Relaxed structures: Ca3SbBr3

In Ca3SbBr3, a fraction x of the Ca atoms was replaced by Cd. Every composition used one cell of 7 atoms with 3 of these sites, and the atoms and the lattice relaxed.

Ca3SbBr3 (Pm-3m), relaxed in LDA (Quantum ESPRESSO):
{"group": "Pm-3m", "cell": {"a": 5.927}, "sites": [["Br", "3d", 0, 0, 0.5], ["Ca", "3c", 0, 0.5, 0.5], ["Sb", "1b", 0.5, 0.5, 0.5]]}

Ca3SbBr3 (Pm-3m), relaxed in SCAN (VASP):
{"group": "Pm-3m", "cell": {"a": 6.094}, "sites": [["Br", "3d", 0, 0, 0.5], ["Ca", "3c", 0, 0.5, 0.5], ["Sb", "1b", 0.5, 0.5, 0.5]]}

Ca3SbBr3 (Pm-3m), relaxed in mBEEF (VASP):
{"group": "Pm-3m", "cell": {"a": 6.158}, "sites": [["Br", "3d", 0, 0, 0.5], ["Ca", "3c", 0, 0.5, 0.5], ["Sb", "1b", 0.5, 0.5, 0.5]]}

Ca2CdSbBr3 (P4/mmm), unstable to distortion according to a learned potential, relaxed in PBEsol (VASP):
{"group": "P4/mmm", "cell": {"a": 6.153, "c": 5.668}, "sites": [["Br", "1b", 0, 0, 0.5], ["Br", "2f", 0, 0.5, 0], ["Ca", "2e", 0, 0.5, 0.5], ["Cd", "1c", 0.5, 0.5, 0], ["Sb", "1d", 0.5, 0.5, 0.5]]}

Ca2CdSbBr3 (P4/mmm), unstable to distortion according to a learned potential, relaxed in LDA (Quantum ESPRESSO):
{"group": "P4/mmm", "cell": {"a": 6.041, "c": 5.591}, "sites": [["Br", "1b", 0, 0, 0.5], ["Br", "2f", 0, 0.5, 0], ["Ca", "2e", 0, 0.5, 0.5], ["Cd", "1c", 0.5, 0.5, 0], ["Sb", "1d", 0.5, 0.5, 0.5]]}

Ca2CdSbBr3 (P4/mmm), unstable to distortion according to a learned potential, relaxed in SCAN (VASP):
{"group": "P4/mmm", "cell": {"a": 6.231, "c": 5.679}, "sites": [["Br", "1b", 0, 0, 0.5], ["Br", "2f", 0, 0.5, 0], ["Ca", "2e", 0, 0.5, 0.5], ["Cd", "1c", 0.5, 0.5, 0], ["Sb", "1d", 0.5, 0.5, 0.5]]}

Ca2CdSbBr3 (P4/mmm), unstable to distortion according to a learned potential, relaxed in mBEEF (VASP):
{"group": "P4/mmm", "cell": {"a": 6.32, "c": 5.718}, "sites": [["Br", "1b", 0, 0, 0.5], ["Br", "2f", 0, 0.5, 0], ["Ca", "2e", 0, 0.5, 0.5], ["Cd", "1c", 0.5, 0.5, 0], ["Sb", "1d", 0.5, 0.5, 0.5]]}

CaCd2SbBr3 (P4/mmm), unstable to distortion according to a learned potential, relaxed in PBEsol (VASP):
{"group": "P4/mmm", "cell": {"a": 5.728, "c": 6.263}, "sites": [["Br", "1b", 0, 0, 0.5], ["Br", "2f", 0, 0.5, 0], ["Ca", "1c", 0.5, 0.5, 0], ["Cd", "2e", 0, 0.5, 0.5], ["Sb", "1d", 0.5, 0.5, 0.5]]}

CaCd2SbBr3 (P4/mmm), unstable to distortion according to a learned potential, relaxed in LDA (Quantum ESPRESSO):
{"group": "P4/mmm", "cell": {"a": 5.65, "c": 6.148}, "sites": [["Br", "1b", 0, 0, 0.5], ["Br", "2f", 0, 0.5, 0], ["Ca", "1c", 0.5, 0.5, 0], ["Cd", "2e", 0, 0.5, 0.5], ["Sb", "1d", 0.5, 0.5, 0.5]]}

CaCd2SbBr3 (P4/mmm), unstable to distortion according to a learned potential, relaxed in mBEEF (VASP):
{"group": "P4/mmm", "cell": {"a": 5.796, "c": 6.505}, "sites": [["Br", "1b", 0, 0, 0.5], ["Br", "2f", 0, 0.5, 0], ["Ca", "1c", 0.5, 0.5, 0], ["Cd", "2e", 0, 0.5, 0.5], ["Sb", "1d", 0.5, 0.5, 0.5]]}

Cd3SbBr3 (Pm-3m), relaxed in PBEsol (VASP):
{"group": "Pm-3m", "cell": {"a": 5.779}, "sites": [["Br", "3d", 0, 0, 0.5], ["Cd", "3c", 0, 0.5, 0.5], ["Sb", "1b", 0.5, 0.5, 0.5]]}

Cd3SbBr3 (Pm-3m), relaxed in LDA (Quantum ESPRESSO):
{"group": "Pm-3m", "cell": {"a": 5.703}, "sites": [["Br", "3d", 0, 0, 0.5], ["Cd", "3c", 0, 0.5, 0.5], ["Sb", "1b", 0.5, 0.5, 0.5]]}

Cd3SbBr3 (Pm-3m), relaxed in mBEEF (VASP):
{"group": "Pm-3m", "cell": {"a": 5.869}, "sites": [["Br", "3d", 0, 0, 0.5], ["Cd", "3c", 0, 0.5, 0.5], ["Sb", "1b", 0.5, 0.5, 0.5]]}
